Relaxed crystal structures

CoS2 (C2/m), relaxed in PBEsol:
{"group": "C2/m", "cell": {"a": 23.223, "b": 3.35, "c": 5.371, "beta": 93.89}, "sites": [["Co", "2a", 0, 0, 0], ["Co", "4i", 0.5932, 0, 0.5233], ["Co", "4i", 0.1888, 0, 0.0661], ["S", "4i", 0.0385, 0, 0.6338], ["S", "4i", 0.5579, 0, 0.1385], ["S", "4i", 0.6365, 0, 0.9139], ["S", "4i", 0.1517, 0, 0.4295], ["S", "4i", 0.2538, 0, 0.7808]]}
